Relaxed surfaces of V2Mo2O11 (P1)

Miller indices refer to the conventional cell with roughly a = 5.5 Å, b = 5.5 Å, c = 13.2 Å, alpha = 95.4°, beta = 95.5°, gamma = 95.0°. A slab's termination, or an adsorbate's site, needn't be the most stable one. Unless it was free, the lattice is the bulk crystal's, which may come from another functional.

A (1-10) slab (12 Mo, 66 O and 12 V atoms), relaxed in r2SCAN+rVV10 with the first 38 atoms held:
90
Lattice="7.3647 0 0 -1.842 13.0266 0 0 0 26.6113" pbc="T T F"
O 0.039 0.015 11.338
O 3.667 0.103 11.323
O 3.068 3.492 11.283
O 0.244 3.704 11.276
O 0.224 7.108 11.35
O 3.089 7.331 11.344
O 3.727 10.707 11.371
O -0.014 10.809 11.351
O 5.396 3.448 12.778
Mo -0.228 3.593 12.918
V 0.023 10.795 12.933
Mo 3.352 3.593 12.962
O 5.399 7.408 12.98
V 3.7 10.778 12.952
O 3.766 5.423 13.144
O 0.053 1.76 13.285
O 0.114 9.063 13.28
O 5.532 11.108 13.338
O 1.853 11.174 13.274
O 3.698 12.727 13.338
O 3.597 1.77 13.396
O -0.228 5.402 13.412
O 3.536 9.069 13.405
O 0.004 12.698 13.397
O 1.72 3.701 13.629
Mo -0.334 7.274 13.643
V 3.707 0.047 13.74
V 0.02 0.052 13.727
Mo 3.466 7.21 13.685
O 1.715 7.096 13.777
O 3.727 0.024 15.323
O -0.009 0.112 15.309
O 6.756 3.501 15.269
O 3.931 3.713 15.262
O 3.912 7.117 15.335
O -0.588 7.341 15.329
O 3.674 10.819 15.337
O 0.05 10.717 15.356
O 0.014 10.786 7.218
O 3.666 10.865 7.203
O 6.784 3.476 7.264
O 3.867 3.639 7.259
V 0.004 10.768 8.778
V 3.678 10.795 8.76
Mo -0.296 3.53 8.9
O 1.713 3.625 8.883
Mo 3.503 3.577 8.881
O 1.729 7.223 8.981
O -0.157 5.487 9.061
O 3.659 9.026 9.079
O 0.002 1.667 9.233
O 3.62 1.672 9.153
O -0.032 9.018 9.165
O 1.84 11.16 9.192
O 5.516 11.16 9.162
O 3.696 5.471 9.281
O -0.004 12.689 9.291
O 3.677 12.707 9.327
O 5.41 3.518 9.598
V 3.682 0.019 9.743
Mo -0.197 7.21 9.704
Mo 3.363 7.26 9.672
O 5.402 7.32 9.726
V -1.825 13.016 9.756
O 1.721 3.491 16.828
Mo -0.322 3.574 16.939
Mo 3.48 3.612 16.9
V 0.019 10.808 16.935
V 3.695 10.84 16.918
O 1.729 7.329 17.04
O 0.043 5.353 17.338
O 5.524 11.173 17.344
O 3.702 9.155 17.425
O 1.844 11.144 17.39
O 3.651 1.817 17.482
O -0.075 9.152 17.518
O 0.002 12.695 17.463
O 3.682 12.704 17.504
O -0.017 1.819 17.559
O 5.412 3.623 17.63
O 3.5 5.332 17.551
O 5.399 7.174 17.723
Mo 3.391 7.29 17.731
Mo -0.176 7.242 17.753
V 0.013 0.052 17.892
V 3.681 0.067 17.877
O 3.659 0.06 19.436
O 0.172 7.161 19.377
O 3.116 7.324 19.369
O -1.808 13.024 19.45

A (1-10) slab (20 Mo, 110 O and 20 V atoms), relaxed in r2SCAN+rVV10 with the first 58 atoms held:
150
Lattice="7.3647 0 0 -1.842 13.0266 0 0 0 34.583" pbc="T T F"
O 5.532 11.108 13.338
O 3.698 12.727 13.338
O 3.597 1.77 13.396
O -0.228 5.402 13.412
O 3.536 9.069 13.405
O 0.004 12.698 13.397
O 1.72 3.701 13.629
Mo -0.334 7.274 13.643
V 3.707 0.047 13.74
V 0.02 0.052 13.727
Mo 3.466 7.21 13.685
O 1.715 7.096 13.777
O 3.727 0.024 15.323
O -0.009 0.112 15.309
O 6.756 3.501 15.269
O 3.931 3.713 15.262
O 3.912 7.117 15.335
O -0.588 7.341 15.329
O 3.674 10.819 15.337
O 0.05 10.717 15.356
O 1.719 3.457 16.764
Mo -0.324 3.602 16.948
Mo 3.46 3.603 16.903
V 0.024 10.787 16.938
V 3.711 10.804 16.919
O 1.723 7.418 16.966
O 0.089 5.432 17.13
O 3.741 1.77 17.271
O 3.802 9.073 17.265
O 1.855 11.118 17.324
O 5.541 11.184 17.26
O 0.022 12.736 17.324
O -0.08 1.779 17.381
O 3.46 5.412 17.398
O -0.141 9.079 17.391
O 3.692 12.708 17.383
O 5.408 3.71 17.615
Mo 3.354 7.284 17.629
V 0.03 0.056 17.726
V 3.708 0.062 17.713
Mo -0.211 7.22 17.671
O 5.403 7.106 17.763
O 0.255 3.723 19.248
O 0.05 0.034 19.309
O 3.679 0.122 19.295
O 3.079 3.511 19.255
O 0.235 7.127 19.321
O 3.1 7.35 19.315
O 3.738 10.727 19.342
O -0.003 10.828 19.323
O 5.407 3.467 20.749
Mo -0.217 3.612 20.889
Mo 3.364 3.612 20.934
V 0.035 10.814 20.904
V 3.712 10.797 20.924
O 5.411 7.428 20.952
O 3.777 5.442 21.115
O 1.864 11.193 21.246
O 0.009 10.789 7.19
O 3.653 10.844 7.168
O 6.796 3.555 7.262
O 3.85 3.705 7.257
V -0.003 10.766 8.749
V 3.668 10.79 8.726
Mo -0.297 3.553 8.902
Mo 3.501 3.61 8.879
O 1.71 3.689 8.906
O 1.723 7.212 9.035
O 3.592 1.695 9.094
O -0.204 5.519 9.117
O -0.042 9.012 9.123
O 3.652 9.02 9.056
O 5.504 11.164 9.125
O 0.011 1.685 9.17
O 1.832 11.162 9.164
O 3.732 5.503 9.306
O -0.013 12.688 9.258
O 3.667 12.719 9.26
O 5.403 3.507 9.585
V 0.001 0.002 9.698
V 3.672 0.037 9.684
Mo 3.355 7.277 9.712
Mo -0.212 7.236 9.759
O 5.398 7.373 9.857
O 0.002 0.039 11.276
O 3.678 0.137 11.26
O 3.109 3.507 11.28
O 0.217 3.69 11.268
O 3.735 10.683 11.347
O -0.034 10.759 11.32
O 0.261 7.166 11.398
O 3.075 7.369 11.386
O 5.397 3.446 12.805
Mo -0.225 3.59 12.917
V 0.017 10.789 12.904
V 3.699 10.773 12.928
Mo 3.359 3.594 12.965
O 5.401 7.409 12.975
O 3.768 5.425 13.145
O 1.852 11.185 13.233
O 0.058 1.755 13.276
O 0.111 9.072 13.299
O 0.066 1.771 21.248
O 0.118 9.088 21.263
O 5.539 11.131 21.327
O 3.705 12.738 21.35
O 3.6 1.778 21.352
O -0.22 5.419 21.388
O 3.55 9.093 21.385
O 0.013 12.706 21.406
O 1.732 3.719 21.604
Mo -0.319 7.292 21.621
V 0.025 0.076 21.735
V 3.71 0.07 21.749
O 1.725 7.117 21.729
Mo 3.479 7.232 21.663
O 6.76 3.462 23.193
O 3.98 3.686 23.186
O 3.727 0.091 23.334
O -0.006 0.166 23.316
O 3.898 7.139 23.317
O -0.545 7.352 23.31
O 0.034 10.721 23.382
O 3.674 10.81 23.37
O 1.729 3.467 24.674
Mo 3.478 3.608 24.818
Mo -0.316 3.573 24.866
V 3.691 10.846 24.947
O 1.735 7.351 25.021
V 0.011 10.813 24.957
O 0.079 5.343 25.269
O 1.841 11.155 25.405
O 5.523 11.19 25.368
O 3.645 1.846 25.491
O 5.42 3.645 25.544
O 3.472 5.318 25.476
O -0.087 9.147 25.531
O 3.714 9.156 25.459
O 0.002 12.71 25.466
O 3.681 12.723 25.507
O -0.004 1.848 25.558
O 5.403 7.138 25.675
Mo -0.171 7.231 25.718
Mo 3.398 7.286 25.704
V 0.015 0.078 25.893
V 3.68 0.091 25.877
O 0.168 7.114 27.342
O 3.131 7.267 27.344
O 3.657 0.085 27.436
O 0.035 0.033 27.451
